Relaxed structures from a DFT study of a free-standing (111) film of 5 cation layers cut from monoclinic (P21/c) Hf0.5Zr0.5O2; Hf and Zr in alternate planes, with 1 × (O replaced by 2 F) on each face per 49 Å² cell

They can include metastable forms, forms that only their symmetry keeps from distorting, and reference structures, such as a clean host or a free molecule. Many lattices were held, and may come from another functional. Learned potentials proposed many of the starting structures, and made any amorphous part.

A film (4 F, 10 Hf, 38 O and 10 Zr atoms), relaxed in r2SCAN+rVV10:
62
Lattice="7.2949 0 0 -3.1298 6.7151 0 0 0 28.5" pbc="T T F"
F -0.476 3.559 7.005
F -0.963 6.172 7.284
O 1.794 5.323 7.766
O -0.227 0.855 7.887
O 3.509 2.081 8.025
Zr 5.21 0.571 8.497
Zr 1.671 1.092 8.502
Hf -0.097 4.635 8.551
Hf 3.213 4.08 8.772
O 1.29 3.134 9.115
O 5.208 4.305 9.157
O 0.056 6.584 9.507
O 2.939 5.852 9.878
O 5.582 1.648 10.212
O 1.102 0.935 10.506
O 3.301 3.283 10.672
O -0.123 4.372 10.846
Zr 5.291 3.412 11.218
Zr 1.373 2.919 11.357
Hf 6.523 0.222 11.501
Hf -0.477 6.447 11.552
O -2.382 5.497 11.927
O 1.477 6.602 12.127
O -0.465 2.213 12.346
O 2.347 1.464 12.628
O 1.914 3.979 13.017
O 4.677 3.235 13.289
O -0.405 5.521 13.5
O 3.462 6.682 13.702
Zr 1.553 5.697 14.085
Zr -2.33 5.214 14.154
Hf 2.82 2.538 14.311
Hf 6.226 2.048 14.376
O 4.313 1.088 14.752
O 0.899 2.211 14.926
O 3.105 4.498 15.197
O -1.383 3.756 15.453
O -1.824 6.268 15.842
O 0.948 5.519 16.135
O 6.312 1.131 16.296
O 2.861 2.271 16.53
Zr 0.958 1.301 16.909
Zr 4.39 0.814 16.959
Hf -0.886 4.824 17.111
Hf 2.492 4.325 17.246
O 0.601 3.401 17.617
O 4.493 4.446 17.775
O 2.513 0.081 17.97
O 2.254 6.087 18.239
O 4.884 1.879 18.586
O 0.437 1.159 18.973
O 2.582 3.435 19.263
O -0.81 4.631 19.369
Zr 4.563 3.668 19.717
Hf 5.723 0.453 19.933
Zr 0.586 3.119 19.938
Hf -1.171 6.653 19.948
O 4.262 5.703 20.435
O 3.868 0.141 20.536
O 5.999 2.401 20.713
F 1.526 1.536 21.179
F 1.031 4.153 21.495

A film (4 F, 10 Hf, 38 O and 10 Zr atoms), relaxed in r2SCAN+rVV10:
62
Lattice="7.2949 0 0 -3.1298 6.7151 0 0 0 28.7" pbc="T T F"
F 3.951 4.474 7.005
F -1.121 6.074 7.626
O -0.301 1.182 8.002
O 1.594 5.457 7.966
O 3.447 1.98 8.24
Zr 5.181 0.648 8.647
Zr 1.599 1.136 8.698
Hf 3.241 4.141 8.753
Hf -0.093 4.769 8.968
O 1.283 3.208 9.22
O 5.286 4.153 9.35
O 0.032 6.604 9.798
O 3.102 5.917 9.91
O 5.501 1.606 10.438
O 1.09 0.997 10.699
O 3.289 3.326 10.844
O -0.094 4.387 11.074
Zr 5.257 3.393 11.389
Zr 1.425 2.952 11.542
Hf 6.517 0.215 11.654
Hf -0.486 6.481 11.819
O -2.367 5.507 12.11
O 1.501 6.523 12.3
O -0.476 2.194 12.525
O 2.381 1.495 12.826
O 1.896 3.967 13.25
O 4.673 3.245 13.492
O -0.404 5.56 13.732
O 3.468 6.672 13.893
Zr 1.575 5.694 14.296
Zr -2.327 5.207 14.353
Hf 2.832 2.545 14.534
Hf 6.238 2.041 14.556
O 4.325 1.086 14.943
O 0.911 2.184 15.122
O 3.117 4.497 15.411
O -1.362 3.749 15.644
O -1.833 6.251 16.054
O 0.958 5.515 16.342
O 6.316 1.125 16.492
O 2.87 2.263 16.733
Zr 0.962 1.289 17.108
Zr 4.402 0.808 17.161
Hf -0.879 4.814 17.31
Hf 2.5 4.319 17.458
O 0.61 3.391 17.819
O 4.503 4.429 17.979
O 2.522 0.072 18.171
O 2.266 6.081 18.443
O 4.892 1.868 18.792
O 0.444 1.149 19.175
O 2.59 3.429 19.468
O -0.801 4.621 19.571
Zr 4.574 3.659 19.921
Hf 5.732 0.444 20.139
Zr 0.594 3.109 20.138
Hf -1.162 6.644 20.148
O 4.272 5.694 20.638
O 3.877 0.131 20.738
O 6.009 2.392 20.917
F 1.537 1.528 21.378
F 1.039 4.144 21.695

A film (4 F, 10 Hf, 38 O and 10 Zr atoms), relaxed in r2SCAN+rVV10:
62
Lattice="7.2949 0 0 -3.1298 6.7151 0 0 0 28.6" pbc="T T F"
F -0.471 3.563 7.015
F -0.962 6.172 7.299
O 1.797 5.324 7.782
O -0.225 0.86 7.903
O 3.512 2.081 8.042
Zr 5.213 0.571 8.514
Zr 1.674 1.092 8.516
Hf -0.094 4.635 8.565
Hf 3.216 4.082 8.788
O 1.293 3.133 9.129
O 5.212 4.302 9.172
O 0.058 6.583 9.522
O 2.947 5.855 9.892
O 5.581 1.647 10.232
O 1.103 0.933 10.52
O 3.303 3.289 10.689
O -0.121 4.369 10.861
Zr 5.294 3.413 11.233
Zr 1.374 2.916 11.368
Hf 6.528 0.22 11.52
Hf -0.474 6.445 11.568
O -2.377 5.496 11.946
O 1.484 6.59 12.141
O -0.464 2.211 12.362
O 2.36 1.467 12.633
O 1.908 3.973 13.033
O 4.68 3.236 13.309
O -0.402 5.529 13.518
O 3.465 6.679 13.724
Zr 1.559 5.692 14.099
Zr -2.32 5.211 14.182
Hf 2.824 2.538 14.32
Hf 6.22 2.05 14.392
O 4.311 1.081 14.759
O 0.904 2.18 14.925
O 3.105 4.493 15.212
O -1.357 3.758 15.47
O -1.822 6.253 15.875
O 0.95 5.523 16.158
O 6.294 1.151 16.325
O 2.87 2.265 16.537
Zr 0.963 1.299 16.893
Zr 4.374 0.799 16.963
Hf -0.857 4.805 17.162
Hf 2.497 4.315 17.274
O 0.631 3.374 17.623
O 4.518 4.401 17.779
O 2.511 0.089 18.009
O 2.247 6.088 18.249
O 4.799 1.822 18.66
O 0.334 1.074 18.918
O 2.608 3.543 19.289
O -0.817 4.594 19.407
Zr 4.63 3.607 19.712
Hf 5.871 0.443 19.891
Hf -1.298 6.66 19.964
Zr 0.74 3.046 20.114
O 4.231 5.714 20.463
F 3.931 0.014 20.556
O 6.018 2.319 20.748
O 1.681 1.552 21.05
F 0.926 4.274 21.585
